Relaxed crystal structures

MnCl3 (C2/c), relaxed in r2SCAN+U:
{"group": "I2/a", "cell": {"a": 8.873, "b": 6.283, "c": 6.436, "beta": 96.78}, "sites": [["Mn", "4a", 0, 0, 0], ["Cl", "4e", 0.25, 0.1436, 0], ["Cl", "8f", 0.9252, 0.1647, 0.6834]]}

AgMnCl4 (Fdd2), relaxed in r2SCAN+U:
{"group": "Fdd2", "cell": {"a": 11.755, "b": 12.115, "c": 7.732}, "sites": [["Mn", "8a", 0, 0, 0], ["Ag", "8a", 0, 0, 0.4919], ["Cl", "16b", 0.1081, 0.9081, 0.7565], ["Cl", "16b", 0.1093, 0.9096, 0.2332]]}

Rb4Mn3Cl12 (Im-3m), relaxed in r2SCAN+U:
{"group": "Im-3m", "cell": {"a": 10.057}, "sites": [["Rb", "8c", 0.25, 0.25, 0.25], ["Mn", "6b", 0, 0.5, 0.5], ["Cl", "12d", 0.25, 0, 0.5], ["Cl", "12e", 0.2705, 0, 0]]}

Cs4Mn3Cl12 (Im-3m), relaxed in r2SCAN+U:
{"group": "Im-3m", "cell": {"a": 10.266}, "sites": [["Cs", "8c", 0.25, 0.25, 0.25], ["Mn", "6b", 0, 0.5, 0.5], ["Cl", "12d", 0.25, 0, 0.5], ["Cl", "12e", 0.276, 0, 0]]}

LiMn2Cl6 (C2/c), relaxed in r2SCAN+U:
{"group": "C2/c", "cell": {"a": 6.364, "b": 10.507, "c": 11.314, "beta": 91.52}, "sites": [["Mn", "4a", 0, 0, 0], ["Mn", "4e", 0, 0.6621, 0.25], ["Li", "4e", 0, 0.3209, 0.25], ["Cl", "8f", 0.153, 0.5038, 0.3716], ["Cl", "8f", 0.1559, 0.821, 0.3691], ["Cl", "8f", 0.6674, 0.6596, 0.3783]]}

CsMnCl4 (R-3), relaxed in PBE+U:
{"group": "R-3", "cell": {"a": 15.022, "c": 9.167}, "sites": [["Cs", "9d", 0.5, 0, 0.5], ["Mn", "9e", 0.5, 0, 0], ["Cl", "18f", 0.8071, 0.9052, 0.1839], ["Cl", "18f", 0.7382, 0.9814, 0.4755]]}
